Relaxed structures from a DFT study of Cu on Nb's site at the top of the slip by 1/2[1-11] on (110) in Nb (Im-3m)

They can include metastable forms and reference structures, such as a clean host or a free molecule. Learned potentials proposed many of the starting structures, and made any amorphous part.

A guest at one site (CuNb107), relaxed in r2SCAN with the slip held:
108
Lattice="7.6295 -5.3949 0 1.9074 10.7897 0 -1.4305 0 21.1812" pbc="T T T"
Nb 5.721 -4.046 1.08
Nb 1.914 -1.35 1.081
Nb 4.773 -1.355 1.08
Nb 7.627 -1.352 1.091
Nb 0.96 1.349 1.075
Nb 3.82 1.343 1.089
Nb 6.677 1.35 1.104
Nb 2.854 4.047 1.103
Nb 8.582 4.048 1.082
Nb 5.713 4.054 1.096
Nb 1.906 6.744 1.1
Nb 4.764 6.748 1.089
Nb 3.819 -2.701 3.413
Nb 6.699 -2.714 3.446
Nb 0.005 -0.003 3.423
Nb 2.867 0.002 3.438
Nb 5.729 -0.019 3.45
Nb 1.92 2.707 3.423
Nb 4.763 2.701 3.443
Nb 7.61 2.692 3.424
Nb 0.948 5.398 3.45
Nb 6.676 5.39 3.44
Nb 2.846 8.105 3.448
Nb 3.802 5.416 3.453
Nb 5.734 -4.035 5.745
Nb 1.909 -1.367 5.746
Nb 0.993 1.331 5.735
Nb 8.546 4.062 5.731
Nb 4.797 -1.362 5.767
Nb 7.646 -1.362 5.778
Nb 3.835 1.339 5.761
Nb 6.679 1.359 5.775
Nb 2.847 4.045 5.774
Nb 5.694 4.057 5.763
Nb 1.885 6.761 5.78
Nb 4.748 6.751 5.774
Cu 0.002 -0.01 7.901
Nb 2.864 -0.056 8.046
Nb 6.678 5.437 8.047
Nb 6.76 -2.795 8.111
Nb 3.824 -2.703 8.074
Nb 5.744 -0.035 8.131
Nb 1.92 2.643 8.107
Nb 4.763 2.703 8.102
Nb 7.616 2.755 8.103
Nb 0.947 5.401 8.141
Nb 3.781 5.443 8.133
Nb 2.787 8.19 8.103
Nb 1.37 0.039 10.446
Nb 8.164 5.364 10.448
Nb 5.252 -2.69 10.544
Nb 4.281 8.095 10.538
Nb 4.239 0.022 10.567
Nb 7.131 0.003 10.629
Nb 3.335 2.722 10.607
Nb 6.208 2.672 10.603
Nb 0.466 2.761 10.621
Nb 2.406 5.379 10.631
Nb 5.301 5.378 10.564
Nb 1.44 8.02 10.614
Nb 3.324 -1.348 12.901
Nb 6.179 -1.348 12.93
Nb -0.491 1.335 12.876
Nb 2.371 1.338 12.906
Nb 5.233 1.35 12.937
Nb 1.431 4.042 12.944
Nb 4.311 4.045 12.937
Nb 7.165 4.055 12.901
Nb 0.481 6.745 12.945
Nb 3.358 6.745 12.93
Nb 6.209 6.747 12.901
Nb 2.391 9.453 12.874
Nb 5.244 -2.698 15.222
Nb 1.423 0.004 15.221
Nb 4.281 0.005 15.236
Nb 0.478 2.697 15.238
Nb 5.256 5.39 15.236
Nb 8.113 5.393 15.217
Nb 1.433 8.092 15.237
Nb 4.287 8.094 15.222
Nb 7.146 0.001 15.26
Nb 3.343 2.696 15.261
Nb 6.201 2.698 15.256
Nb 2.388 5.392 15.261
Nb 3.336 -1.347 17.573
Nb 6.194 -1.343 17.589
Nb -0.474 1.35 17.575
Nb 2.381 1.353 17.59
Nb 5.243 1.351 17.604
Nb 1.426 4.048 17.6
Nb 4.293 4.044 17.605
Nb 7.155 4.042 17.589
Nb 0.477 6.742 17.601
Nb 3.34 6.742 17.591
Nb 6.204 6.74 17.574
Nb 2.386 9.438 17.572
Nb 5.247 -2.702 19.914
Nb 1.433 -0.001 19.915
Nb 4.286 -0.006 19.936
Nb 7.146 0.003 19.938
Nb 0.477 2.7 19.929
Nb 3.335 2.699 19.941
Nb 6.197 2.698 19.941
Nb 2.383 5.402 19.944
Nb 5.249 5.394 19.927
Nb 8.111 5.392 19.913
Nb 1.433 8.096 19.926
Nb 4.294 8.09 19.918

A guest at one site (CuNb107), relaxed in r2SCAN with the slip held:
108
Lattice="7.6295 -5.3949 0 1.9074 10.7897 0 -1.4305 0 21.1812" pbc="T T T"
Nb 5.734 -4.054 1.107
Nb 7.636 -1.354 1.101
Nb 1.904 -1.343 1.106
Nb 4.768 -1.349 1.067
Nb 0.957 1.348 1.095
Nb 6.671 1.346 1.095
Nb 3.802 1.356 1.105
Nb 5.719 4.047 1.093
Nb 8.581 4.039 1.079
Nb 2.862 4.053 1.077
Nb 1.908 6.743 1.087
Nb 4.773 6.748 1.096
Nb 3.817 -2.697 3.448
Nb 6.686 -2.709 3.434
Nb 0.003 0.005 3.429
Nb 2.849 0.012 3.437
Nb 5.722 -0.001 3.446
Nb 1.9 2.69 3.427
Nb 4.765 2.699 3.437
Nb 7.642 2.709 3.436
Nb 0.953 5.388 3.432
Nb 3.804 5.384 3.434
Nb 6.68 5.394 3.437
Nb 2.863 8.099 3.434
Nb 5.737 -4.049 5.743
Nb 7.629 -1.378 5.736
Nb 1.905 -1.321 5.739
Nb 4.767 -1.347 5.74
Nb 6.683 1.347 5.742
Cu 0.96 1.353 5.727
Nb 3.799 1.354 5.738
Nb 2.843 4.025 5.748
Nb 5.722 4.047 5.748
Nb 8.599 4.063 5.748
Nb 1.908 6.741 5.741
Nb 4.761 6.743 5.744
Nb 3.813 -2.686 8.056
Nb 6.683 -2.708 8.07
Nb 0.018 -0.017 8.05
Nb 2.852 0.009 8.066
Nb 5.725 -0.008 8.053
Nb 1.891 2.712 8.06
Nb 4.763 2.693 8.079
Nb 7.641 2.703 8.074
Nb 0.952 5.386 8.082
Nb 3.803 5.391 8.077
Nb 6.681 5.4 8.079
Nb 2.864 8.098 8.079
Nb 5.243 -2.695 10.575
Nb 1.424 -0.011 10.554
Nb 4.29 0.002 10.57
Nb 7.139 0.016 10.574
Nb 0.477 2.708 10.559
Nb 3.335 2.689 10.58
Nb 6.198 2.707 10.578
Nb 2.383 5.383 10.586
Nb 5.253 5.39 10.577
Nb 8.116 5.404 10.575
Nb 1.433 8.093 10.585
Nb 4.3 8.077 10.574
Nb 3.337 -1.349 12.922
Nb 6.195 -1.344 12.924
Nb 2.378 1.345 12.925
Nb -0.474 1.352 12.924
Nb 5.237 1.351 12.925
Nb 1.428 4.045 12.917
Nb 4.292 4.05 12.931
Nb 7.158 4.043 12.926
Nb 0.476 6.741 12.924
Nb 3.342 6.741 12.925
Nb 6.206 6.744 12.927
Nb 2.386 9.438 12.922
Nb 5.245 -2.696 15.244
Nb 1.433 -0.004 15.243
Nb 4.286 0 15.245
Nb 7.147 0.005 15.242
Nb 0.475 2.7 15.244
Nb 3.337 2.701 15.247
Nb 6.198 2.699 15.247
Nb 2.384 5.395 15.244
Nb 5.249 5.394 15.248
Nb 8.111 5.394 15.246
Nb 1.431 8.088 15.246
Nb 4.295 8.089 15.246
Nb 3.339 -1.348 17.598
Nb 6.197 -1.348 17.588
Nb -0.477 1.347 17.594
Nb 5.24 1.347 17.599
Nb 2.379 1.353 17.589
Nb 4.29 4.048 17.594
Nb 7.156 4.041 17.595
Nb 1.428 4.051 17.59
Nb 0.477 6.743 17.589
Nb 3.343 6.746 17.6
Nb 6.204 6.741 17.594
Nb 2.388 9.437 17.594
Nb 5.247 -2.699 19.937
Nb 1.434 0 19.937
Nb 4.291 0.002 19.934
Nb 7.146 -0.001 19.933
Nb 0.477 2.701 19.925
Nb 3.335 2.7 19.935
Nb 6.198 2.698 19.939
Nb 2.382 5.395 19.937
Nb 5.247 5.396 19.936
Nb 8.107 5.389 19.928
Nb 1.432 8.092 19.937
Nb 4.295 8.091 19.936

A guest at one site (CuNb107), relaxed in r2SCAN with the slip held:
108
Lattice="7.6295 -5.3949 0 1.9074 10.7897 0 -1.4305 0 21.1812" pbc="T T T"
Nb 5.737 -4.054 1.096
Nb 4.773 -1.352 1.106
Nb 7.63 -1.355 1.093
Nb 1.896 -1.345 1.098
Nb 0.953 1.337 1.097
Nb 3.813 1.342 1.095
Nb 6.684 1.365 1.093
Nb 2.85 4.033 1.094
Nb 5.721 4.053 1.096
Nb 8.58 4.054 1.093
Nb 4.77 6.748 1.105
Nb 1.906 6.751 1.094
Nb 3.817 -2.699 3.416
Nb 6.69 -2.715 3.419
Cu -0.003 -0.003 3.411
Nb 2.848 -0.004 3.415
Nb 5.727 0 3.423
Nb 1.904 2.685 3.425
Nb 4.768 2.697 3.429
Nb 7.633 2.713 3.424
Nb 0.952 5.396 3.426
Nb 3.808 5.396 3.421
Nb 6.689 5.396 3.418
Nb 2.852 8.111 3.419
Nb 5.735 -4.053 5.713
Nb 4.777 -1.354 5.71
Nb 7.635 -1.358 5.733
Nb 1.899 -1.345 5.716
Nb 0.956 1.339 5.717
Nb 3.814 1.341 5.731
Nb 6.683 1.363 5.733
Nb 2.849 4.034 5.734
Nb 5.72 4.053 5.73
Nb 8.585 4.057 5.719
Nb 4.761 6.747 5.708
Nb 1.901 6.756 5.732
Nb 3.814 -2.698 8.079
Nb 6.689 -2.706 8.062
Nb 0.002 -0.003 8.059
Nb 2.858 -0.011 8.053
Nb 5.726 -0.007 8.074
Nb 1.918 2.69 8.091
Nb 4.77 2.698 8.079
Nb 7.618 2.71 8.088
Nb 0.952 5.396 8.082
Nb 3.812 5.402 8.073
Nb 6.681 5.408 8.052
Nb 2.844 8.096 8.061
Nb 5.246 -2.697 10.571
Nb 1.425 0.006 10.574
Nb 4.283 0.004 10.572
Nb 7.149 -0.001 10.586
Nb 0.471 2.703 10.579
Nb 3.339 2.703 10.585
Nb 6.202 2.688 10.584
Nb 2.387 5.395 10.584
Nb 5.253 5.389 10.572
Nb 8.11 5.392 10.573
Nb 1.437 8.091 10.581
Nb 4.291 8.091 10.567
Nb 3.336 -1.349 12.926
Nb 6.194 -1.347 12.929
Nb -0.48 1.349 12.927
Nb 2.383 1.348 12.926
Nb 5.245 1.35 12.93
Nb 1.43 4.045 12.933
Nb 4.291 4.049 12.93
Nb 7.156 4.046 12.93
Nb 0.479 6.74 12.934
Nb 3.342 6.745 12.927
Nb 6.197 6.743 12.926
Nb 2.388 9.441 12.925
Nb 5.244 -2.696 15.247
Nb 1.429 0.002 15.246
Nb 0.476 2.7 15.249
Nb 3.338 2.698 15.249
Nb 5.249 5.393 15.248
Nb 8.108 5.394 15.248
Nb 1.432 8.09 15.248
Nb 4.287 -0.001 15.254
Nb 7.151 0.001 15.252
Nb 6.201 2.696 15.253
Nb 2.387 5.395 15.257
Nb 4.292 8.091 15.251
Nb 3.338 -1.348 17.598
Nb 6.195 -1.349 17.604
Nb 2.383 1.345 17.601
Nb -0.476 1.35 17.592
Nb 5.247 1.353 17.606
Nb 1.429 4.042 17.607
Nb 7.153 4.046 17.597
Nb 4.292 4.05 17.603
Nb 0.479 6.744 17.604
Nb 3.337 6.742 17.599
Nb 6.198 6.746 17.6
Nb 2.386 9.438 17.601
Nb 4.289 -0.001 19.946
Nb 7.149 0.002 19.939
Nb 0.48 2.696 19.927
Nb 3.334 2.697 19.936
Nb 6.193 2.7 19.926
Nb 2.383 5.397 19.946
Nb 8.109 5.394 19.944
Nb 4.294 8.091 19.919
Nb 5.256 -2.705 19.951
Nb 1.423 0.001 19.951
Nb 5.255 5.393 19.952
Nb 1.425 8.1 19.952

A guest at one site (CuNb107), relaxed in r2SCAN with the slip held:
108
Lattice="7.6295 -5.3949 0 1.9074 10.7897 0 -1.4305 0 21.1812" pbc="T T T"
Nb 5.733 -4.043 1.079
Nb 7.633 -1.36 1.075
Nb 1.902 -1.339 1.08
Nb 4.768 -1.347 1.082
Cu 0.954 1.349 1.085
Nb 3.804 1.349 1.077
Nb 6.68 1.353 1.082
Nb 2.85 4.029 1.08
Nb 5.723 4.046 1.078
Nb 8.595 4.062 1.079
Nb 1.907 6.742 1.078
Nb 4.765 6.739 1.081
Nb 3.813 -2.695 3.397
Nb 6.684 -2.704 3.402
Nb 0.001 0.009 3.402
Nb 2.849 0.009 3.402
Nb 5.721 -0.003 3.397
Nb 1.907 2.691 3.407
Nb 4.767 2.694 3.408
Nb 7.642 2.71 3.41
Nb 0.951 5.386 3.409
Nb 3.805 5.381 3.409
Nb 6.681 5.399 3.409
Nb 2.863 8.098 3.41
Nb 5.73 -4.049 5.715
Nb 7.633 -1.355 5.716
Nb 1.902 -1.342 5.717
Nb 4.767 -1.35 5.746
Nb 6.675 1.347 5.722
Nb 0.951 1.35 5.718
Nb 3.808 1.354 5.711
Nb 5.724 4.046 5.73
Nb 8.582 4.043 5.74
Nb 2.865 4.05 5.739
Nb 1.908 6.742 5.729
Nb 4.77 6.743 5.722
Nb 3.815 -2.695 8.079
Nb 6.678 -2.699 8.075
Nb 0.001 -0.005 8.081
Nb 2.861 0.003 8.072
Nb 5.72 -0.004 8.079
Nb 1.908 2.703 8.079
Nb 4.767 2.697 8.076
Nb 7.629 2.7 8.074
Nb 0.947 5.399 8.074
Nb 3.814 5.394 8.074
Nb 6.678 5.393 8.076
Nb 2.867 8.09 8.073
Nb 5.245 -2.695 10.583
Nb 1.432 -0.003 10.584
Nb 4.288 -0.001 10.584
Nb 7.151 0.002 10.581
Nb 0.475 2.698 10.585
Nb 3.339 2.697 10.584
Nb 6.199 2.699 10.584
Nb 2.386 5.394 10.583
Nb 5.246 5.395 10.583
Nb 8.106 5.396 10.588
Nb 1.43 8.092 10.582
Nb 4.292 8.09 10.581
Nb 3.337 -1.348 12.935
Nb 6.199 -1.348 12.932
Nb -0.477 1.349 12.936
Nb 5.241 1.347 12.937
Nb 2.381 1.351 12.932
Nb 1.431 4.048 12.933
Nb 4.292 4.046 12.932
Nb 7.154 4.044 12.936
Nb 0.477 6.741 12.931
Nb 3.342 6.746 12.937
Nb 6.203 6.743 12.933
Nb 2.383 9.44 12.933
Nb 5.247 -2.698 15.259
Nb 1.43 -0.002 15.258
Nb 4.291 0.001 15.253
Nb 7.148 0 15.258
Nb 0.479 2.701 15.252
Nb 3.337 2.698 15.258
Nb 6.199 2.701 15.26
Nb 2.383 5.393 15.259
Nb 5.246 5.398 15.258
Nb 8.107 5.391 15.256
Nb 1.432 8.09 15.259
Nb 4.292 8.091 15.255
Nb 6.205 -1.353 17.618
Nb 3.341 -1.348 17.582
Nb -0.473 1.346 17.613
Nb 5.239 1.348 17.608
Nb 2.373 1.351 17.62
Nb 1.432 4.049 17.591
Nb 4.289 4.047 17.602
Nb 7.149 4.041 17.593
Nb 0.475 6.743 17.601
Nb 3.341 6.748 17.607
Nb 6.211 6.74 17.618
Nb 2.382 9.446 17.617
Nb 5.255 -2.703 19.945
Nb 1.423 0.004 19.949
Nb 7.15 -0.006 19.936
Nb 0.473 2.686 19.945
Nb 3.333 2.694 19.938
Nb 6.207 2.712 19.938
Nb 2.375 5.382 19.937
Nb 5.25 5.4 19.938
Nb 8.11 5.402 19.943
Nb 1.432 8.099 19.936
Nb 4.291 -0.001 19.953
Nb 4.293 8.095 19.954

A guest at one site (CuNb107), relaxed in r2SCAN with the slip held:
108
Lattice="7.6295 -5.3949 0 1.9074 10.7897 0 -1.4305 0 21.1812" pbc="T T T"
Nb 5.724 -4.042 1.055
Nb 7.627 -1.353 1.053
Nb 1.911 -1.34 1.061
Nb 4.758 -1.343 1.059
Nb 0.966 1.343 1.055
Nb 3.816 1.34 1.065
Nb 6.672 1.344 1.068
Nb 2.859 4.041 1.067
Nb 5.711 4.032 1.068
Nb 8.585 4.05 1.067
Nb 1.915 6.757 1.069
Nb 4.77 6.751 1.069
Nb 3.807 -2.691 3.398
Nb 6.676 -2.699 3.431
Nb 0.01 -0.002 3.396
Nb 2.86 0 3.402
Nb 5.713 0.003 3.396
Nb 1.913 2.691 3.397
Nb 4.771 2.699 3.42
Nb 7.632 2.697 3.414
Nb 0.951 5.392 3.407
Nb 3.815 5.395 3.412
Nb 6.679 5.396 3.408
Nb 2.859 8.092 3.421
Nb 5.722 -4.048 5.735
Nb 1.907 -1.349 5.736
Nb 4.767 -1.349 5.728
Nb 7.629 -1.349 5.732
Nb 0.953 1.35 5.729
Nb 3.815 1.349 5.735
Nb 6.675 1.346 5.73
Nb 2.859 4.047 5.729
Nb 5.721 4.044 5.727
Nb 8.584 4.048 5.732
Nb 1.909 6.747 5.729
Nb 4.772 6.744 5.73
Nb 3.815 -2.698 8.084
Nb 6.676 -2.699 8.08
Nb 0.003 -0.002 8.083
Nb 2.862 0.002 8.083
Nb 5.721 0.002 8.082
Nb 1.907 2.7 8.082
Nb 4.767 2.696 8.081
Nb 7.629 2.696 8.084
Nb 0.951 5.393 8.078
Nb 3.816 5.394 8.084
Nb 6.678 5.395 8.081
Nb 2.86 8.092 8.082
Nb 5.245 -2.696 10.591
Nb 1.43 -0.002 10.588
Nb 4.289 0.002 10.587
Nb 7.151 -0.001 10.59
Nb 0.477 2.698 10.587
Nb 3.339 2.698 10.589
Nb 6.2 2.698 10.586
Nb 2.383 5.396 10.587
Nb 5.248 5.396 10.592
Nb 8.108 5.393 10.589
Nb 1.432 8.093 10.59
Nb 4.292 8.089 10.588
Nb 3.339 -1.35 12.942
Nb 6.199 -1.347 12.936
Nb -0.476 1.349 12.943
Nb 2.384 1.349 12.935
Nb 5.244 1.347 12.939
Nb 1.427 4.045 12.941
Nb 4.29 4.043 12.942
Nb 7.153 4.049 12.941
Nb 0.478 6.746 12.944
Nb 3.34 6.743 12.942
Nb 6.199 6.743 12.939
Nb 2.384 9.441 12.936
Nb 5.245 -2.696 15.239
Nb 1.431 0 15.269
Nb 4.281 0.002 15.275
Nb 7.149 -0.002 15.263
Nb 0.485 2.691 15.273
Nb 3.34 2.697 15.25
Nb 6.197 2.698 15.257
Nb 2.384 5.395 15.259
Nb 5.248 5.398 15.264
Nb 8.116 5.392 15.275
Nb 1.428 8.09 15.25
Nb 4.286 8.099 15.274
Nb 6.197 -1.353 17.616
Nb 3.326 -1.343 17.615
Nb -0.467 1.343 17.612
Nb 2.381 1.34 17.61
Nb 5.244 1.345 17.604
Nb 1.429 4.039 17.602
Nb 4.284 4.033 17.602
Nb 7.156 4.051 17.603
Nb 3.34 6.748 17.604
Nb 6.202 6.748 17.618
Nb 0.488 6.758 17.603
Nb 2.383 9.45 17.606
Nb 5.245 -2.697 19.926
Cu 1.431 0 19.926
Nb 4.283 0 19.924
Nb 7.156 0.002 19.924
Nb 0.485 2.69 19.926
Nb 3.329 2.681 19.926
Nb 6.199 2.697 19.926
Nb 2.384 5.395 19.926
Nb 5.242 5.393 19.928
Nb 8.115 5.395 19.928
Nb 1.44 8.108 19.926
Nb 4.284 8.099 19.926
